Relaxed structures from a DFT study of these cases:
- solid Zr(C9H18NO)3(NMe2) (C9H18NO has SMILES CC(C)(C)N=C([O-])C(C)(C)C); molecular crystal, 4 formula units per primitive cell, an ordered model of a disordered crystal
- gaseous Zr(C9H18NO)3(NMe2) (C9H18NO has SMILES CC(C)(C)N=C([O-])C(C)(C)C); 4 formula units per primitive cell, an ordered model of a disordered crystal

They can include metastable forms, forms that only their symmetry keeps from distorting, and reference structures, such as a clean host or a free molecule. Many lattices were held, and may come from another functional.

The crystal (ZrC29H60N4O3), relaxed in rev-vdW-DF2 with the lattice free:
{"group": "P2_1/c", "cell": {"a": 10.728, "b": 17.26, "c": 20.722, "beta": 120.57}, "sites": [["C", "4e", 0.0121, 0.6413, 0.8242], ["C", "4e", 0.0221, 0.5149, 0.2936], ["C", "4e", 0.0383, 0.6771, 0.7643], ["C", "4e", 0.0539, 0.6175, 0.5567], ["C", "4e", 0.0696, 0.6848, 0.454], ["C", "4e", 0.0787, 0.7373, 0.2857], ["C", "4e", 0.0978, 0.1768, 0.8144], ["C", "4e", 0.1156, 0.5928, 0.1203], ["C", "4e", 0.1431, 0.009, 0.2564], ["C", "4e", 0.1481, 0.6697, 0.5384], ["C", "4e", 0.1714, 0.5547, 0.0209], ["C", "4e", 0.1831, 0.7464, 0.5821], ["C", "4e", 0.1924, 0.0349, 0.3373], ["C", "4e", 0.2057, 0.613, 0.0839], ["C", "4e", 0.2063, 0.5722, 0.76], ["C", "4e", 0.2098, 0.0654, 0.2246], ["C", "4e", 0.2745, 0.1957, 0.5151], ["C", "4e", 0.2933, 0.6291, 0.5625], ["C", "4e", 0.359, 0.0965, 0.1112], ["C", "4e", 0.3684, 0.6081, 0.1421], ["C", "4e", 0.3758, 0.2357, 0.7354], ["C", "4e", 0.3864, 0.0963, 0.7334], ["C", "4e", 0.3925, 0.1148, 0.001], ["C", "4e", 0.4102, 0.556, 0.3829], ["C", "4e", 0.4353, 0.1875, 0.5397], ["C", "4e", 0.4623, 0.6946, 0.3728], ["C", "4e", 0.4663, 0.207, 0.4767], ["C", "4e", 0.4687, 0.1177, 0.0866], ["C", "4e", 0.4778, 0.102, 0.5602], ["H", "4e", 0.0008, 0.0949, 0.4219], ["H", "4e", 0.009, 0.208, 0.211], ["H", "4e", 0.0276, 0.0814, 0.6882], ["H", "4e", 0.0294, 0.563, 0.5246], ["H", "4e", 0.0335, 0.2156, 0.0652], ["H", "4e", 0.0466, 0.6291, 0.4238], ["H", "4e", 0.0498, 0.1458, 0.959], ["H", "4e", 0.0539, 0.5761, 0.2969], ["H", "4e", 0.0575, 0.5601, 0.9758], ["H", "4e", 0.0583, 0.005, 0.8511], ["H", "4e", 0.0691, 0.1756, 0.6709], ["H", "4e", 0.072, 0.2034, 0.8545], ["H", "4e", 0.0816, 0.0176, 0.7723], ["H", "4e", 0.0944, 0.7072, 0.2435], ["H", "4e", 0.1087, 0.603, 0.6166], ["H", "4e", 0.1124, 0.6424, 0.8794], ["H", "4e", 0.1358, 0.721, 0.4394], ["H", "4e", 0.1385, 0.6331, 0.1661], ["H", "4e", 0.1406, 0.1184, 0.8343], ["H", "4e", 0.1414, 0.5335, 0.1436], ["H", "4e", 0.1491, 0.5021, 0.8646], ["H", "4e", 0.1542, 0.0946, 0.3359], ["H", "4e", 0.1675, 0.1241, 0.2226], ["H", "4e", 0.1787, 0.7322, 0.3406], ["H", "4e", 0.1811, 0.049, 0.1674], ["H", "4e", 0.1837, 0.2115, 0.814], ["H", "4e", 0.1912, 0.0053, 0.5422], ["H", "4e", 0.2073, 0.1608, 0.4645], ["H", "4e", 0.236, 0.2441, 0.0025], ["H", "4e", 0.2404, 0.5664, 0.9967], ["H", "4e", 0.2561, 0.1747, 0.5599], ["H", "4e", 0.2663, 0.2391, 0.6845], ["H", "4e", 0.2732, 0.1405, 0.0931], ["H", "4e", 0.2736, 0.5759, 0.529], ["H", "4e", 0.2809, 0.0889, 0.6805], ["H", "4e", 0.3029, 0.1561, 0.9729], ["H", "4e", 0.3074, 0.0407, 0.0859], ["H", "4e", 0.3115, 0.0347, 0.3718], ["H", "4e", 0.3283, 0.0669, 0.2596], ["H", "4e", 0.3292, 0.57, 0.399], ["H", "4e", 0.3462, 0.0563, 0.983], ["H", "4e", 0.3506, 0.613, 0.6222], ["H", "4e", 0.3547, 0.5519, 0.3216], ["H", "4e", 0.3623, 0.2352, 0.7852], ["H", "4e", 0.3635, 0.0942, 0.78], ["H", "4e", 0.3643, 0.6673, 0.5527], ["H", "4e", 0.3934, 0.637, 0.1945], ["H", "4e", 0.4021, 0.5471, 0.155], ["H", "4e", 0.4073, 0.5935, 0.9223], ["H", "4e", 0.4116, 0.0647, 0.5113], ["H", "4e", 0.4139, 0.0906, 0.1724], ["H", "4e", 0.4144, 0.1631, 0.4321], ["H", "4e", 0.4162, 0.7051, 0.0017], ["H", "4e", 0.4251, 0.2363, 0.951], ["H", "4e", 0.4319, 0.6351, 0.1198], ["H", "4e", 0.432, 0.2099, 0.2377], ["H", "4e", 0.4563, 0.047, 0.7394], ["H", "4e", 0.4583, 0.0007, 0.9073], ["H", "4e", 0.4617, 0.0834, 0.6062], ["H", "4e", 0.4687, 0.1239, 0.981], ["N", "4e", 0.1636, 0.643, 0.7634], ["N", "4e", 0.1665, 0.6896, 0.0475], ["N", "4e", 0.4558, 0.1683, 0.734], ["N", "4e", 0.473, 0.7317, 0.8906], ["O", "4e", 0.2348, 0.7368, 0.6561], ["O", "4e", 0.3309, 0.5723, 0.7618], ["O", "4e", 0.376, 0.6831, 0.2995], ["Zr", "4e", 0.3559, 0.6993, 0.7622]]}

A free molecule (29 C, 60 H, 4 N, 3 O and 1 Zr atoms), relaxed in rev-vdW-DF2:
97
pbc="F F F"
H -3.719 0.798 -0.734
H -3.759 1.057 -2.51
H -3.568 2.447 -1.407
H 5.285 3.466 -0.891
H 4.147 4.83 -0.655
H 4.78 3.952 0.757
H 3.631 2.457 -2.455
H 2.002 1.986 -1.917
H 2.399 3.717 -2.168
H 4.577 1.143 -0.352
H 3.947 1.58 1.26
H 2.891 0.755 0.073
H -0.131 5.535 2.725
H 1.548 4.915 2.637
H 0.822 5.681 1.215
H -1.979 4.43 1.471
H -1.067 4.5 -0.061
H -1.703 2.939 0.531
H -0.963 3.304 3.516
H -0.627 1.826 2.575
H 0.696 2.645 3.449
H -2.438 -1.846 -3.594
H -1.322 -3.151 -4.067
H -2.92 -3.553 -3.412
H -3.53 -3.253 -1.087
H -3.146 -1.513 -1.216
H -2.415 -2.494 0.081
H -0.192 -4.588 -2.052
H -1.839 -4.963 -1.5
H -0.689 -4.172 -0.394
H 1.813 0.202 2.589
H 2.419 -1.193 3.522
H 0.9 -0.393 3.997
H 1.227 -2.724 0.346
H 2.611 -2.542 1.464
H 2.059 -1.152 0.503
H -0.261 -2.818 3.786
H 1.268 -3.502 3.208
H -0.192 -3.617 2.194
H 2.986 -0.478 -3.156
H 3.477 -1.944 -4.056
H 3.261 -2.004 -2.286
H 1.764 -4.023 -2.778
H 2.062 -3.726 -4.502
H 0.402 -3.896 -3.923
H -0.154 -1.514 -4.952
H 1.519 -1.514 -5.57
H 0.937 -0.153 -4.572
H -4.172 0.163 4.07
H -3.166 1.31 3.142
H -4.213 0.16 2.282
H -2.371 -0.628 5.33
H -1.196 0.441 4.532
H -0.878 -1.306 4.668
H -3.672 -2.277 2.212
H -3.746 -2.282 3.992
H -2.329 -2.969 3.159
H -1.472 3.118 -2.483
H -1.561 1.749 -3.639
H -0.129 1.948 -2.599
N 2.2 3.479 0.481
O 0.626 1.741 0.296
O 1.07 -0.302 -1.779
O -2.218 0.032 0.92
C 1.069 2.946 0.734
N -0.547 -1.779 -1.66
N -0.372 -0.965 1.54
N -1.853 1.219 -1.596
C -3.289 1.383 -1.558
C 4.443 3.836 -0.284
C 2.784 2.748 -1.812
C 3.687 1.5 0.192
C 0.609 5.035 2.078
C -1.25 3.893 0.842
C -0.225 2.807 2.865
C -2.075 -2.852 -3.329
C -2.733 -2.502 -0.971
C -1.024 -4.224 -1.442
C 1.51 -0.702 3.139
C 1.72 -2.041 1.055
C 0.358 -2.967 2.894
C 2.87 -1.567 -3.218
C 1.386 -3.492 -3.665
C 0.884 -1.244 -4.711
C -3.565 0.284 3.159
C -1.658 -0.557 4.493
C -3.073 -2.162 3.128
C 3.249 2.871 -0.351
C 0.057 3.679 1.628
C -1.545 -2.846 -1.887
C 0.757 -1.658 2.196
C 1.397 -1.974 -3.448
C -2.428 -0.758 3.18
C 0.567 -1.433 -2.264
C -1.588 -0.586 1.896
C -1.229 2.044 -2.621
Zr -0.486 0.246 -0.419

A free molecule (29 C, 60 H, 4 N, 3 O and 1 Zr atoms), relaxed in rev-vdW-DF2:
97
pbc="F F F"
H 0.876 3.797 0.704
H 2.552 3.782 1.343
H 1.169 3.771 2.47
H -0.077 -4.878 4.157
H -0.47 -3.58 5.327
H -1.745 -4.238 4.275
H 1.754 -3.429 3.303
H 1.428 -1.85 2.554
H 1.329 -2.035 4.335
H -0.123 -4.408 1.708
H -1.75 -3.675 1.775
H -0.377 -2.759 1.083
H -3.65 0.889 4.929
H -3.625 -0.824 4.406
H -2.333 -0.209 5.449
H -1.97 2.528 4.057
H -0.624 1.459 4.535
H -0.749 2.039 2.85
H -3.829 1.656 2.561
H -2.624 1.161 1.344
H -3.798 -0.029 1.971
H 4.538 1.481 -1.857
H 4.397 0.288 -3.175
H 4.23 2.014 -3.527
H 2.643 2.961 -1.228
H 1.026 2.74 -1.934
H 2.365 3.35 -2.951
H 1.918 -0.177 -4.141
H 1.926 1.543 -4.61
H 0.614 0.902 -3.583
H -3.376 -2.312 -1.339
H -3.819 -0.659 -0.842
H -2.596 -1.565 0.081
H 0.071 -1.564 -2.54
H -1.162 -2.839 -2.32
H -0.355 -2.132 -0.901
H -3.19 0.076 -3.353
H -2.647 -1.572 -3.699
H -1.515 -0.213 -3.891
H 2.984 -3.226 0.284
H 3.565 -4.079 -1.176
H 1.869 -3.535 -1.064
H 2.26 -2.426 -3.315
H 3.927 -3.035 -3.241
H 3.632 -1.325 -3.584
H 5.185 -0.731 -1.464
H 5.429 -2.482 -1.249
H 4.79 -1.5 0.095
H -3.482 4.468 -1.194
H -2.852 3.638 0.256
H -1.721 4.376 -0.899
H -4.79 2.644 -1.854
H -4.291 1.657 -0.462
H -4.192 1 -2.112
H -1.317 3.348 -3.147
H -3.053 3.595 -3.464
H -2.315 1.999 -3.748
H 1.964 1.676 3.518
H 3.377 1.614 2.414
H 2.244 0.243 2.492
N -1.216 -1.75 3.591
O -0.585 -0.38 1.786
O 1.794 -1.137 0.178
O -0.611 2.279 -0.372
C -1.276 -0.669 2.917
N 2.065 0.365 -1.397
N -1.216 0.345 -1.202
N 1.505 1.943 1.455
C 1.524 3.388 1.49
C -0.679 -3.97 4.319
C 1.129 -2.523 3.367
C -0.672 -3.465 1.868
C -2.999 0.055 4.617
C -1.328 1.697 3.721
C -3.167 0.834 2.242
C 4.001 1.232 -2.786
C 2.102 2.656 -2.138
C 1.693 0.84 -3.794
C -2.986 -1.367 -0.928
C -0.757 -1.906 -1.9
C -2.336 -0.606 -3.272
C 2.908 -3.275 -0.809
C 3.283 -2.177 -2.992
C 4.772 -1.634 -0.998
C -2.669 3.83 -0.812
C -4.053 1.902 -1.508
C -2.31 2.874 -3.086
C -0.359 -2.9 3.263
C -2.197 0.471 3.38
C 2.486 1.216 -2.53
C -1.859 -0.831 -1.829
C 3.336 -1.948 -1.473
C -2.65 2.518 -1.622
C 2.4 -0.828 -0.966
C -1.512 1.625 -1.08
C 2.305 1.346 2.515
Zr 0.488 0.538 0.369
